Relaxed structures from a DFT study of these cases:
- a 2-atom Mn cluster on bare TiN(111), ending in Ti
- a single Mn adatom on bare TiN(111), ending in Ti
- a 3-atom Mn cluster on bare TiN(111), ending in Ti
- a 4-atom Mn cluster on bare TiN(111), ending in Ti
- a 5-atom Mn cluster on bare TiN(111), ending in Ti
- a 6-atom Mn cluster on bare TiN(111), ending in Ti

They can include metastable forms and reference structures, such as a clean host or a free molecule. Learned potentials proposed many of the starting structures, and made any amorphous part.

A slab (Mn5N36O12Ti48, net moment 10 μB), relaxed in PBEsol with the first 48 atoms held:
101
Lattice="10.3475 0 0 -5.1737 8.9612 0 0 0 26.7" pbc="T T F"
O 1.725 0 2
O 6.898 0 2
O -0.862 1.494 2
O 4.311 1.494 2
O 1.725 2.987 2
O 6.898 2.987 2
O -0.862 4.481 2
O 4.311 4.481 2
O -3.449 5.974 2
O 1.725 5.974 2
O -0.862 7.468 2
O 4.311 7.468 2
Ti 3.449 0 2.95
Ti 8.623 0 2.95
Ti 0.862 1.494 2.95
Ti 6.036 1.494 2.95
Ti -1.725 2.987 2.95
Ti 3.449 2.987 2.95
Ti 0.862 4.481 2.95
Ti 6.036 4.481 2.95
Ti -1.725 5.974 2.95
Ti 3.449 5.974 2.95
Ti -4.312 7.468 2.95
Ti 0.862 7.468 2.95
N 0 0 4.17
N 5.174 0 4.17
N 2.587 1.494 4.17
N 7.761 1.494 4.17
N 0 2.987 4.17
N 5.174 2.987 4.17
N -2.587 4.481 4.17
N 2.587 4.481 4.17
N 0 5.974 4.17
N 5.174 5.974 4.17
N -2.587 7.468 4.17
N 2.587 7.468 4.17
Ti 1.725 0 5.389
Ti 6.898 0 5.389
Ti -0.862 1.494 5.389
Ti 4.311 1.494 5.389
Ti 1.725 2.987 5.389
Ti 6.898 2.987 5.389
Ti -0.862 4.481 5.389
Ti 4.311 4.481 5.389
Ti -3.449 5.974 5.389
Ti 1.725 5.974 5.389
Ti -0.862 7.468 5.389
Ti 4.311 7.468 5.389
N 8.615 0.004 6.619
N 0.847 1.496 6.607
N 6.04 1.496 6.61
N 3.453 2.995 6.599
N 8.614 2.989 6.62
N 0.862 4.475 6.612
N 6.043 4.492 6.613
N -1.716 5.972 6.614
N 3.458 5.981 6.615
N -4.312 7.478 6.612
N 0.87 7.46 6.613
N -1.721 8.957 6.6
Ti 2.577 1.494 7.791
Ti 5.183 3 7.818
Ti 2.594 4.496 7.828
Ti 0.012 5.956 7.849
Ti 5.185 5.994 7.848
Ti -2.578 7.456 7.828
Ti 0.011 8.95 7.819
Ti 10.326 0.01 7.851
Ti 7.754 1.495 7.859
Ti -0.024 2.979 7.852
Ti -2.581 4.494 7.856
Ti 2.594 7.458 7.855
N 1.722 0 8.993
N 4.303 1.497 8.979
N 1.72 2.993 8.991
N 4.322 4.502 9.045
N -0.851 7.453 9.048
N 6.904 0.003 9.069
N 9.468 1.497 9.109
N 6.902 2.991 9.07
N -0.875 4.478 9.093
N -3.431 5.979 9.087
N 1.744 5.975 9.087
N 4.3 7.476 9.094
Ti 3.437 0.024 10.139
Ti 3.437 2.975 10.139
Ti 0.886 4.45 10.135
Ti -4.288 7.509 10.134
Ti 8.617 0.003 10.189
Ti 0.925 1.501 10.187
Ti 5.957 1.501 10.203
Ti -1.729 2.998 10.19
Ti 6.016 4.451 10.151
Ti -1.715 6.001 10.174
Ti 3.46 5.958 10.175
Ti 0.845 7.51 10.151
Mn 3.344 1.5 12.028
Mn 1.574 0.073 12.269
Mn 5.178 0.104 12.267
Mn 1.578 2.933 12.264
Mn 5.172 2.895 12.261

A slab (Mn5N36O12Ti48, net moment 6 μB), relaxed in PBEsol with the first 48 atoms held:
101
Lattice="10.3475 0 0 -5.1737 8.9612 0 0 0 26.7" pbc="T T F"
O 1.725 0 2
O 6.898 0 2
O -0.862 1.494 2
O 4.311 1.494 2
O 1.725 2.987 2
O 6.898 2.987 2
O -0.862 4.481 2
O 4.311 4.481 2
O -3.449 5.974 2
O 1.725 5.974 2
O -0.862 7.468 2
O 4.311 7.468 2
Ti 3.449 0 2.95
Ti 8.623 0 2.95
Ti 0.862 1.494 2.95
Ti 6.036 1.494 2.95
Ti -1.725 2.987 2.95
Ti 3.449 2.987 2.95
Ti 0.862 4.481 2.95
Ti 6.036 4.481 2.95
Ti -1.725 5.974 2.95
Ti 3.449 5.974 2.95
Ti -4.312 7.468 2.95
Ti 0.862 7.468 2.95
N 0 0 4.17
N 5.174 0 4.17
N 2.587 1.494 4.17
N 7.761 1.494 4.17
N 0 2.987 4.17
N 5.174 2.987 4.17
N -2.587 4.481 4.17
N 2.587 4.481 4.17
N 0 5.974 4.17
N 5.174 5.974 4.17
N -2.587 7.468 4.17
N 2.587 7.468 4.17
Ti 1.725 0 5.389
Ti 6.898 0 5.389
Ti -0.862 1.494 5.389
Ti 4.311 1.494 5.389
Ti 1.725 2.987 5.389
Ti 6.898 2.987 5.389
Ti -0.862 4.481 5.389
Ti 4.311 4.481 5.389
Ti -3.449 5.974 5.389
Ti 1.725 5.974 5.389
Ti -0.862 7.468 5.389
Ti 4.311 7.468 5.389
N 8.631 0.015 6.607
N 0.869 1.503 6.617
N 6.044 1.495 6.611
N -1.72 2.998 6.617
N 3.458 2.978 6.612
N 0.861 4.479 6.604
N 6.035 4.476 6.614
N -1.737 5.978 6.612
N 3.451 5.972 6.6
N -4.314 7.476 6.611
N 0.859 7.469 6.6
N -1.728 8.958 6.614
Ti 0.01 0.024 7.846
Ti 5.165 0.005 7.83
Ti 7.777 1.514 7.846
Ti 0.002 2.991 7.848
Ti 2.588 4.467 7.816
Ti -0.013 5.969 7.816
Ti 5.182 5.969 7.83
Ti 2.594 7.481 7.802
Ti 2.599 1.481 7.856
Ti 5.188 2.97 7.851
Ti 7.744 4.485 7.855
Ti -2.609 7.471 7.851
N 6.905 0.009 8.991
N 4.322 4.471 9.038
N 1.724 5.973 8.997
N -0.876 7.472 9.038
N 4.316 7.478 8.991
N 1.733 0.015 9.1
N -0.849 1.517 9.103
N 4.313 1.479 9.09
N 1.73 2.982 9.06
N 6.907 3.002 9.1
N -0.869 4.483 9.06
N 6.885 5.968 9.09
Ti 6.063 1.457 10.143
Ti 3.435 5.972 10.134
Ti 0.868 7.455 10.135
Ti 5.991 7.473 10.143
Ti 0.879 1.511 10.173
Ti -1.718 3.01 10.173
Ti 3.436 3.031 10.156
Ti 0.891 4.531 10.191
Ti 6.003 4.503 10.176
Ti -1.68 5.984 10.156
Ti -1.69 8.944 10.176
Ti 3.431 8.93 10.167
Mn 2.608 4.78 12.162
Mn 0.246 6.142 12.161
Mn 4.044 7.281 12.167
Mn 1.695 8.639 12.167
Mn 2.144 6.705 13.405

A slab (Mn5N36O12Ti48, net moment 9.8 μB), relaxed in PBEsol with the first 48 atoms held:
101
Lattice="10.3475 0 0 -5.1737 8.9612 0 0 0 26.7" pbc="T T F"
O 1.725 0 2
O 6.898 0 2
O -0.862 1.494 2
O 4.311 1.494 2
O 1.725 2.987 2
O 6.898 2.987 2
O -0.862 4.481 2
O 4.311 4.481 2
O -3.449 5.974 2
O 1.725 5.974 2
O -0.862 7.468 2
O 4.311 7.468 2
Ti 3.449 0 2.95
Ti 8.623 0 2.95
Ti 0.862 1.494 2.95
Ti 6.036 1.494 2.95
Ti -1.725 2.987 2.95
Ti 3.449 2.987 2.95
Ti 0.862 4.481 2.95
Ti 6.036 4.481 2.95
Ti -1.725 5.974 2.95
Ti 3.449 5.974 2.95
Ti -4.312 7.468 2.95
Ti 0.862 7.468 2.95
N 0 0 4.17
N 5.174 0 4.17
N 2.587 1.494 4.17
N 7.761 1.494 4.17
N 0 2.987 4.17
N 5.174 2.987 4.17
N -2.587 4.481 4.17
N 2.587 4.481 4.17
N 0 5.974 4.17
N 5.174 5.974 4.17
N -2.587 7.468 4.17
N 2.587 7.468 4.17
Ti 1.725 0 5.389
Ti 6.898 0 5.389
Ti -0.862 1.494 5.389
Ti 4.311 1.494 5.389
Ti 1.725 2.987 5.389
Ti 6.898 2.987 5.389
Ti -0.862 4.481 5.389
Ti 4.311 4.481 5.389
Ti -3.449 5.974 5.389
Ti 1.725 5.974 5.389
Ti -0.862 7.468 5.389
Ti 4.311 7.468 5.389
N 8.614 0.002 6.62
N 0.846 1.495 6.608
N 6.039 1.495 6.611
N 3.453 2.995 6.599
N 8.614 2.988 6.62
N 0.862 4.474 6.613
N 6.043 4.492 6.614
N -1.716 5.97 6.615
N 3.457 5.98 6.615
N -4.312 7.477 6.612
N 0.87 7.459 6.614
N -1.721 8.956 6.6
Ti 2.577 1.494 7.791
Ti 5.183 2.999 7.819
Ti 2.594 4.495 7.829
Ti 0.011 5.956 7.849
Ti 5.185 5.993 7.848
Ti -2.579 7.455 7.829
Ti 0.01 8.95 7.82
Ti 10.325 0.01 7.852
Ti 7.754 1.494 7.859
Ti -0.024 2.978 7.853
Ti -2.581 4.492 7.857
Ti 2.593 7.457 7.856
N 1.721 -0.001 8.992
N 4.302 1.495 8.978
N 1.721 2.991 8.991
N 4.322 4.501 9.044
N -0.852 7.451 9.046
N 6.902 0.002 9.07
N 9.468 1.495 9.108
N 6.902 2.99 9.07
N -0.875 4.477 9.092
N -3.432 5.978 9.086
N 1.742 5.973 9.086
N 4.299 7.475 9.093
Ti 3.436 0.022 10.138
Ti 3.436 2.973 10.138
Ti 0.885 4.448 10.135
Ti -4.289 7.507 10.134
Ti 8.617 0.001 10.191
Ti 0.925 1.498 10.187
Ti 5.956 1.498 10.203
Ti -1.73 2.995 10.191
Ti 6.015 4.449 10.151
Ti -1.716 6 10.175
Ti 3.458 5.955 10.175
Ti 0.843 7.507 10.15
Mn 3.344 1.498 12.026
Mn 1.578 0.069 12.269
Mn 5.176 0.101 12.267
Mn 1.581 2.931 12.266
Mn 5.171 2.894 12.264

A slab (Mn5N36O12Ti48, net moment 1.8 μB), relaxed in PBEsol with the first 48 atoms held:
101
Lattice="10.3475 0 0 -5.1737 8.9612 0 0 0 26.7" pbc="T T F"
O 1.725 0 2
O 6.898 0 2
O -0.862 1.494 2
O 4.311 1.494 2
O 1.725 2.987 2
O 6.898 2.987 2
O -0.862 4.481 2
O 4.311 4.481 2
O -3.449 5.974 2
O 1.725 5.974 2
O -0.862 7.468 2
O 4.311 7.468 2
Ti 3.449 0 2.95
Ti 8.623 0 2.95
Ti 0.862 1.494 2.95
Ti 6.036 1.494 2.95
Ti -1.725 2.987 2.95
Ti 3.449 2.987 2.95
Ti 0.862 4.481 2.95
Ti 6.036 4.481 2.95
Ti -1.725 5.974 2.95
Ti 3.449 5.974 2.95
Ti -4.312 7.468 2.95
Ti 0.862 7.468 2.95
N 0 0 4.17
N 5.174 0 4.17
N 2.587 1.494 4.17
N 7.761 1.494 4.17
N 0 2.987 4.17
N 5.174 2.987 4.17
N -2.587 4.481 4.17
N 2.587 4.481 4.17
N 0 5.974 4.17
N 5.174 5.974 4.17
N -2.587 7.468 4.17
N 2.587 7.468 4.17
Ti 1.725 0 5.389
Ti 6.898 0 5.389
Ti -0.862 1.494 5.389
Ti 4.311 1.494 5.389
Ti 1.725 2.987 5.389
Ti 6.898 2.987 5.389
Ti -0.862 4.481 5.389
Ti 4.311 4.481 5.389
Ti -3.449 5.974 5.389
Ti 1.725 5.974 5.389
Ti -0.862 7.468 5.389
Ti 4.311 7.468 5.389
N 0.86 1.492 6.598
N 6.023 1.491 6.614
N 3.45 2.994 6.605
N 8.611 2.989 6.603
N 0.869 4.492 6.605
N 6.032 4.481 6.619
N -1.719 5.969 6.616
N 3.46 5.985 6.619
N -4.305 7.46 6.617
N 0.869 7.468 6.62
N -1.724 8.95 6.611
N 3.445 8.958 6.61
Ti 2.592 1.492 7.807
Ti 7.739 1.487 7.823
Ti -0.006 3.001 7.796
Ti 5.161 2.988 7.845
Ti 2.6 4.499 7.834
Ti 7.751 4.485 7.844
Ti -2.575 7.445 7.849
Ti -0.011 8.949 7.85
Ti 5.169 8.951 7.823
Ti 0.008 5.981 7.851
Ti 5.188 5.971 7.865
Ti 2.596 7.469 7.859
N 9.471 1.496 8.997
N 1.727 2.995 8.995
N -0.869 4.492 9.044
N -3.443 8.95 9.015
N 4.31 1.483 9.057
N 6.882 2.986 9.054
N 4.32 4.49 9.083
N 1.735 5.989 9.08
N 6.902 5.966 9.108
N -0.851 7.456 9.099
N 4.321 7.461 9.077
N 1.717 8.96 9.069
Ti 3.415 0.042 10.145
Ti 0.865 1.514 10.119
Ti -1.698 2.97 10.127
Ti 0.87 4.442 10.146
Ti 8.651 0.045 10.198
Ti 6.059 1.498 10.169
Ti 3.408 2.979 10.15
Ti 6.037 4.458 10.183
Ti -1.713 5.959 10.164
Ti 3.439 5.952 10.197
Ti -4.319 7.529 10.171
Ti 0.879 7.476 10.178
Mn 2.252 1.382 12.212
Mn 7.999 1.542 12.206
Mn -0.053 2.65 12.186
Mn 2.145 3.845 12.245
Mn -0.1 0.212 12.303

A slab (Mn5N36O12Ti48, net moment 6.2 μB), relaxed in PBEsol with the first 48 atoms held:
101
Lattice="10.3475 0 0 -5.1737 8.9612 0 0 0 26.7" pbc="T T F"
O 1.725 0 2
O 6.898 0 2
O -0.862 1.494 2
O 4.311 1.494 2
O 1.725 2.987 2
O 6.898 2.987 2
O -0.862 4.481 2
O 4.311 4.481 2
O -3.449 5.974 2
O 1.725 5.974 2
O -0.862 7.468 2
O 4.311 7.468 2
Ti 3.449 0 2.95
Ti 8.623 0 2.95
Ti 0.862 1.494 2.95
Ti 6.036 1.494 2.95
Ti -1.725 2.987 2.95
Ti 3.449 2.987 2.95
Ti 0.862 4.481 2.95
Ti 6.036 4.481 2.95
Ti -1.725 5.974 2.95
Ti 3.449 5.974 2.95
Ti -4.312 7.468 2.95
Ti 0.862 7.468 2.95
N 0 0 4.17
N 5.174 0 4.17
N 2.587 1.494 4.17
N 7.761 1.494 4.17
N 0 2.987 4.17
N 5.174 2.987 4.17
N -2.587 4.481 4.17
N 2.587 4.481 4.17
N 0 5.974 4.17
N 5.174 5.974 4.17
N -2.587 7.468 4.17
N 2.587 7.468 4.17
Ti 1.725 0 5.389
Ti 6.898 0 5.389
Ti -0.862 1.494 5.389
Ti 4.311 1.494 5.389
Ti 1.725 2.987 5.389
Ti 6.898 2.987 5.389
Ti -0.862 4.481 5.389
Ti 4.311 4.481 5.389
Ti -3.449 5.974 5.389
Ti 1.725 5.974 5.389
Ti -0.862 7.468 5.389
Ti 4.311 7.468 5.389
N 8.631 0.014 6.609
N 0.867 1.5 6.619
N 6.043 1.493 6.613
N -1.722 2.995 6.619
N 3.456 2.975 6.613
N 0.86 4.476 6.606
N 6.033 4.474 6.615
N -1.738 5.974 6.613
N 3.451 5.969 6.601
N -4.316 7.474 6.613
N 0.857 7.466 6.601
N -1.729 8.956 6.615
Ti 5.165 0.004 7.831
Ti 2.585 4.465 7.82
Ti -0.013 5.965 7.82
Ti 5.181 5.969 7.831
Ti 2.594 7.48 7.802
Ti 0.006 0.024 7.851
Ti 2.599 1.479 7.857
Ti 7.778 1.511 7.851
Ti 0.002 2.991 7.852
Ti 5.188 2.969 7.851
Ti 7.742 4.483 7.857
Ti -2.61 7.47 7.851
N 6.903 0.005 8.994
N 4.317 4.468 9.034
N 1.721 5.969 8.997
N -0.876 7.466 9.034
N 4.313 7.475 8.994
N 1.732 0.01 9.096
N -0.851 1.513 9.105
N 4.312 1.476 9.087
N 1.728 2.98 9.06
N 6.903 2.999 9.096
N -0.87 4.48 9.06
N 6.883 5.967 9.086
Ti 6.058 1.451 10.145
Ti 3.432 5.969 10.128
Ti 0.866 7.45 10.128
Ti 5.988 7.466 10.145
Ti 0.879 1.502 10.176
Ti -1.726 3.006 10.176
Ti 3.433 3.021 10.155
Ti 0.888 4.525 10.199
Ti 5.997 4.499 10.182
Ti -1.688 5.977 10.155
Ti -1.689 8.936 10.182
Ti 3.427 8.923 10.176
Mn 2.623 4.786 12.165
Mn 0.245 6.159 12.165
Mn 4.034 7.25 12.177
Mn 1.673 8.614 12.177
Mn 2.137 6.692 13.424

A slab (Mn5N36O12Ti48, net moment 9.9 μB), relaxed in r2SCAN+rVV10 with the first 48 atoms held:
101
Lattice="10.3475 0 0 -5.1737 8.9612 0 0 0 26.7" pbc="T T F"
O 1.725 0 2
O 6.898 0 2
O -0.862 1.494 2
O 4.311 1.494 2
O 1.725 2.987 2
O 6.898 2.987 2
O -0.862 4.481 2
O 4.311 4.481 2
O -3.449 5.974 2
O 1.725 5.974 2
O -0.862 7.468 2
O 4.311 7.468 2
Ti 3.449 0 2.95
Ti 8.623 0 2.95
Ti 0.862 1.494 2.95
Ti 6.036 1.494 2.95
Ti -1.725 2.987 2.95
Ti 3.449 2.987 2.95
Ti 0.862 4.481 2.95
Ti 6.036 4.481 2.95
Ti -1.725 5.974 2.95
Ti 3.449 5.974 2.95
Ti -4.312 7.468 2.95
Ti 0.862 7.468 2.95
N 0 0 4.17
N 5.174 0 4.17
N 2.587 1.494 4.17
N 7.761 1.494 4.17
N 0 2.987 4.17
N 5.174 2.987 4.17
N -2.587 4.481 4.17
N 2.587 4.481 4.17
N 0 5.974 4.17
N 5.174 5.974 4.17
N -2.587 7.468 4.17
N 2.587 7.468 4.17
Ti 1.725 0 5.389
Ti 6.898 0 5.389
Ti -0.862 1.494 5.389
Ti 4.311 1.494 5.389
Ti 1.725 2.987 5.389
Ti 6.898 2.987 5.389
Ti -0.862 4.481 5.389
Ti 4.311 4.481 5.389
Ti -3.449 5.974 5.389
Ti 1.725 5.974 5.389
Ti -0.862 7.468 5.389
Ti 4.311 7.468 5.389
N 8.617 0.004 6.63
N 0.856 1.494 6.621
N 6.033 1.494 6.629
N 3.451 2.99 6.622
N 8.617 2.984 6.63
N 0.862 4.479 6.624
N 6.037 4.482 6.628
N -1.719 5.97 6.629
N 3.455 5.978 6.629
N -4.312 7.469 6.624
N 0.864 7.466 6.628
N -1.723 8.959 6.622
Ti 2.577 1.494 7.849
Ti 5.176 0 7.862
Ti 10.339 0.008 7.86
Ti 7.746 1.494 7.883
Ti -0.009 2.979 7.86
Ti 5.176 2.987 7.862
Ti -2.584 4.49 7.875
Ti 2.596 4.497 7.856
Ti 0.004 5.975 7.863
Ti 5.178 5.974 7.863
Ti -2.577 7.452 7.856
Ti 2.59 7.458 7.875
N 1.72 2.989 9.043
N -3.454 8.96 9.043
N 4.3 1.494 9.064
N 9.472 1.494 9.093
N 6.896 2.992 9.086
N -0.87 4.476 9.092
N 4.312 4.487 9.079
N -3.429 5.969 9.094
N 1.745 5.979 9.094
N -0.861 7.461 9.079
N 4.304 7.473 9.092
N 1.723 8.956 9.086
Ti 3.421 0.005 10.198
Ti 8.628 0.002 10.241
Ti 0.88 1.494 10.245
Ti -1.72 2.985 10.241
Ti 3.421 2.982 10.198
Ti 0.871 4.459 10.169
Ti 6.029 4.463 10.194
Ti -1.705 5.975 10.247
Ti 3.469 5.973 10.247
Ti -4.302 7.489 10.169
Ti 0.856 7.485 10.194
Ti 6.005 1.494 10.259
Mn 0.395 0.042 12.385
Mn 5.205 0.12 12.408
Mn 0.395 2.945 12.385
Mn 5.204 2.868 12.408
Mn 2.794 1.494 12.486

A slab (Mn5N36O12Ti48, net moment 9.8 μB), relaxed in RPBE with the first 48 atoms held:
101
Lattice="10.3475 0 0 -5.1737 8.9612 0 0 0 26.7" pbc="T T F"
O 1.725 0 2
O 6.898 0 2
O -0.862 1.494 2
O 4.311 1.494 2
O 1.725 2.987 2
O 6.898 2.987 2
O -0.862 4.481 2
O 4.311 4.481 2
O -3.449 5.974 2
O 1.725 5.974 2
O -0.862 7.468 2
O 4.311 7.468 2
Ti 3.449 0 2.95
Ti 8.623 0 2.95
Ti 0.862 1.494 2.95
Ti 6.036 1.494 2.95
Ti -1.725 2.987 2.95
Ti 3.449 2.987 2.95
Ti 0.862 4.481 2.95
Ti 6.036 4.481 2.95
Ti -1.725 5.974 2.95
Ti 3.449 5.974 2.95
Ti -4.312 7.468 2.95
Ti 0.862 7.468 2.95
N 0 0 4.17
N 5.174 0 4.17
N 2.587 1.494 4.17
N 7.761 1.494 4.17
N 0 2.987 4.17
N 5.174 2.987 4.17
N -2.587 4.481 4.17
N 2.587 4.481 4.17
N 0 5.974 4.17
N 5.174 5.974 4.17
N -2.587 7.468 4.17
N 2.587 7.468 4.17
Ti 1.725 0 5.389
Ti 6.898 0 5.389
Ti -0.862 1.494 5.389
Ti 4.311 1.494 5.389
Ti 1.725 2.987 5.389
Ti 6.898 2.987 5.389
Ti -0.862 4.481 5.389
Ti 4.311 4.481 5.389
Ti -3.449 5.974 5.389
Ti 1.725 5.974 5.389
Ti -0.862 7.468 5.389
Ti 4.311 7.468 5.389
N 3.452 2.991 6.65
N -1.722 8.958 6.65
N 8.616 0.002 6.667
N 0.851 1.494 6.657
N 6.038 1.494 6.66
N 8.616 2.985 6.667
N 0.862 4.473 6.659
N 6.041 4.487 6.66
N -1.72 5.97 6.661
N 3.454 5.978 6.661
N -4.312 7.475 6.659
N 0.867 7.462 6.66
Ti 10.327 0.011 7.932
Ti 2.577 1.494 7.884
Ti 7.752 1.494 7.94
Ti -0.02 2.976 7.932
Ti 5.182 2.995 7.907
Ti -2.58 4.491 7.932
Ti 2.596 4.492 7.911
Ti 0.009 5.958 7.917
Ti 5.183 5.991 7.917
Ti -2.577 7.457 7.911
Ti 2.593 7.457 7.932
Ti 0.008 8.953 7.907
N 4.3 1.494 9.102
N 1.721 2.99 9.111
N 4.32 4.498 9.148
N -0.854 7.45 9.148
N -3.453 8.958 9.111
N 6.901 0 9.173
N 9.469 1.494 9.206
N 6.901 2.987 9.173
N -0.875 4.474 9.184
N -3.433 5.977 9.172
N 1.741 5.971 9.172
N 4.298 7.474 9.184
Ti 3.434 0.013 10.302
Ti 0.912 1.493 10.346
Ti 3.434 2.973 10.302
Ti 8.615 2.991 10.344
Ti 0.874 4.461 10.268
Ti 6.023 4.463 10.282
Ti -1.715 5.99 10.326
Ti 3.458 5.958 10.327
Ti -4.3 7.487 10.268
Ti 0.85 7.485 10.282
Ti 3.441 8.957 10.344
Ti 5.966 1.493 10.358
Mn 3.349 1.494 12.282
Mn 1.492 0.013 12.536
Mn 5.244 0.03 12.531
Mn 1.493 2.975 12.536
Mn 5.244 2.957 12.531

A slab (Mn5N36O12Ti48, net moment 7.1 μB), relaxed in r2SCAN+rVV10 with the first 48 atoms held:
101
Lattice="10.3475 0 0 -5.1737 8.9612 0 0 0 26.7" pbc="T T F"
O 1.725 0 2
O 6.898 0 2
O -0.862 1.494 2
O 4.311 1.494 2
O 1.725 2.987 2
O 6.898 2.987 2
O -0.862 4.481 2
O 4.311 4.481 2
O -3.449 5.974 2
O 1.725 5.974 2
O -0.862 7.468 2
O 4.311 7.468 2
Ti 3.449 0 2.95
Ti 8.623 0 2.95
Ti 0.862 1.494 2.95
Ti 6.036 1.494 2.95
Ti -1.725 2.987 2.95
Ti 3.449 2.987 2.95
Ti 0.862 4.481 2.95
Ti 6.036 4.481 2.95
Ti -1.725 5.974 2.95
Ti 3.449 5.974 2.95
Ti -4.312 7.468 2.95
Ti 0.862 7.468 2.95
N 0 0 4.17
N 5.174 0 4.17
N 2.587 1.494 4.17
N 7.761 1.494 4.17
N 0 2.987 4.17
N 5.174 2.987 4.17
N -2.587 4.481 4.17
N 2.587 4.481 4.17
N 0 5.974 4.17
N 5.174 5.974 4.17
N -2.587 7.468 4.17
N 2.587 7.468 4.17
Ti 1.725 0 5.389
Ti 6.898 0 5.389
Ti -0.862 1.494 5.389
Ti 4.311 1.494 5.389
Ti 1.725 2.987 5.389
Ti 6.898 2.987 5.389
Ti -0.862 4.481 5.389
Ti 4.311 4.481 5.389
Ti -3.449 5.974 5.389
Ti 1.725 5.974 5.389
Ti -0.862 7.468 5.389
Ti 4.311 7.468 5.389
N 8.627 0.008 6.627
N 0.864 1.5 6.633
N 6.041 1.493 6.625
N -1.72 2.992 6.633
N 3.452 2.981 6.627
N 0.862 4.48 6.623
N 6.035 4.477 6.628
N -1.731 5.974 6.627
N 3.448 5.972 6.62
N -4.315 7.472 6.625
N 0.861 7.465 6.62
N -1.728 8.959 6.628
Ti 2.591 7.474 7.845
Ti 0.001 0.018 7.873
Ti 5.164 0.003 7.857
Ti 2.595 1.483 7.878
Ti 7.776 1.503 7.873
Ti 0.004 2.995 7.88
Ti 5.182 2.977 7.865
Ti 2.582 4.475 7.859
Ti 7.747 4.482 7.878
Ti -0.003 5.967 7.859
Ti 5.181 5.967 7.857
Ti -2.6 7.47 7.865
N 6.904 0.005 9.031
N 4.312 7.475 9.031
N 1.73 0.01 9.102
N -0.851 1.513 9.111
N 4.313 1.477 9.089
N 1.73 2.979 9.086
N 6.904 2.997 9.102
N -0.873 4.481 9.086
N 4.316 4.47 9.064
N 1.725 5.975 9.064
N 6.883 5.967 9.089
N -0.874 7.467 9.064
Ti 0.876 1.499 10.237
Ti 6.048 1.473 10.184
Ti -1.727 3.002 10.237
Ti 3.445 2.997 10.193
Ti 6.006 4.49 10.244
Ti -1.714 5.975 10.192
Ti 3.457 5.972 10.2
Ti 0.856 7.474 10.2
Ti 6.012 7.468 10.184
Ti -1.701 8.941 10.244
Ti 3.441 8.947 10.24
Ti 0.873 4.5 10.251
Mn 2.626 4.695 12.36
Mn 0.165 6.115 12.36
Mn 4.132 7.304 12.38
Mn 1.672 8.725 12.38
Mn 2.147 6.706 14.098

A slab (Mn5N36O12Ti48, net moment 6.9 μB), relaxed in RPBE with the first 48 atoms held:
101
Lattice="10.3475 0 0 -5.1737 8.9612 0 0 0 26.7" pbc="T T F"
O 1.725 0 2
O 6.898 0 2
O -0.862 1.494 2
O 4.311 1.494 2
O 1.725 2.987 2
O 6.898 2.987 2
O -0.862 4.481 2
O 4.311 4.481 2
O -3.449 5.974 2
O 1.725 5.974 2
O -0.862 7.468 2
O 4.311 7.468 2
Ti 3.449 0 2.95
Ti 8.623 0 2.95
Ti 0.862 1.494 2.95
Ti 6.036 1.494 2.95
Ti -1.725 2.987 2.95
Ti 3.449 2.987 2.95
Ti 0.862 4.481 2.95
Ti 6.036 4.481 2.95
Ti -1.725 5.974 2.95
Ti 3.449 5.974 2.95
Ti -4.312 7.468 2.95
Ti 0.862 7.468 2.95
N 0 0 4.17
N 5.174 0 4.17
N 2.587 1.494 4.17
N 7.761 1.494 4.17
N 0 2.987 4.17
N 5.174 2.987 4.17
N -2.587 4.481 4.17
N 2.587 4.481 4.17
N 0 5.974 4.17
N 5.174 5.974 4.17
N -2.587 7.468 4.17
N 2.587 7.468 4.17
Ti 1.725 0 5.389
Ti 6.898 0 5.389
Ti -0.862 1.494 5.389
Ti 4.311 1.494 5.389
Ti 1.725 2.987 5.389
Ti 6.898 2.987 5.389
Ti -0.862 4.481 5.389
Ti 4.311 4.481 5.389
Ti -3.449 5.974 5.389
Ti 1.725 5.974 5.389
Ti -0.862 7.468 5.389
Ti 4.311 7.468 5.389
N 8.628 0.01 6.659
N 0.865 1.5 6.665
N 6.042 1.493 6.658
N -1.721 2.993 6.665
N 3.454 2.98 6.66
N 0.861 4.479 6.656
N 6.035 4.477 6.662
N -1.733 5.975 6.66
N 3.449 5.972 6.653
N -4.315 7.473 6.658
N 0.86 7.466 6.653
N -1.727 8.958 6.662
Ti 0.004 0.021 7.927
Ti 5.166 0.005 7.911
Ti 2.596 1.482 7.932
Ti 7.777 1.508 7.927
Ti 0.002 2.991 7.931
Ti 5.184 2.973 7.922
Ti 2.584 4.472 7.909
Ti 7.746 4.483 7.932
Ti -0.007 5.968 7.909
Ti 5.182 5.97 7.911
Ti -2.604 7.47 7.922
Ti 2.592 7.476 7.891
N 6.904 0.005 9.11
N 4.317 4.471 9.142
N 1.723 5.971 9.13
N -0.874 7.468 9.142
N 4.313 7.475 9.11
N 1.732 0.011 9.186
N -0.851 1.514 9.197
N 4.313 1.477 9.176
N 1.729 2.979 9.164
N 6.904 2.998 9.186
N -0.872 4.481 9.164
N 6.883 5.967 9.176
Ti 0.879 1.5 10.326
Ti 6.051 1.47 10.284
Ti -1.727 3.005 10.326
Ti 3.444 3.002 10.293
Ti 0.875 4.503 10.34
Ti 6.004 4.494 10.331
Ti -1.709 5.977 10.293
Ti 3.446 5.972 10.293
Ti 0.862 7.464 10.293
Ti 6.007 7.469 10.284
Ti -1.697 8.94 10.331
Ti 3.438 8.942 10.325
Mn 2.637 4.717 12.441
Mn 0.178 6.136 12.441
Mn 4.11 7.275 12.461
Mn 1.657 8.691 12.461
Mn 2.139 6.693 14.03
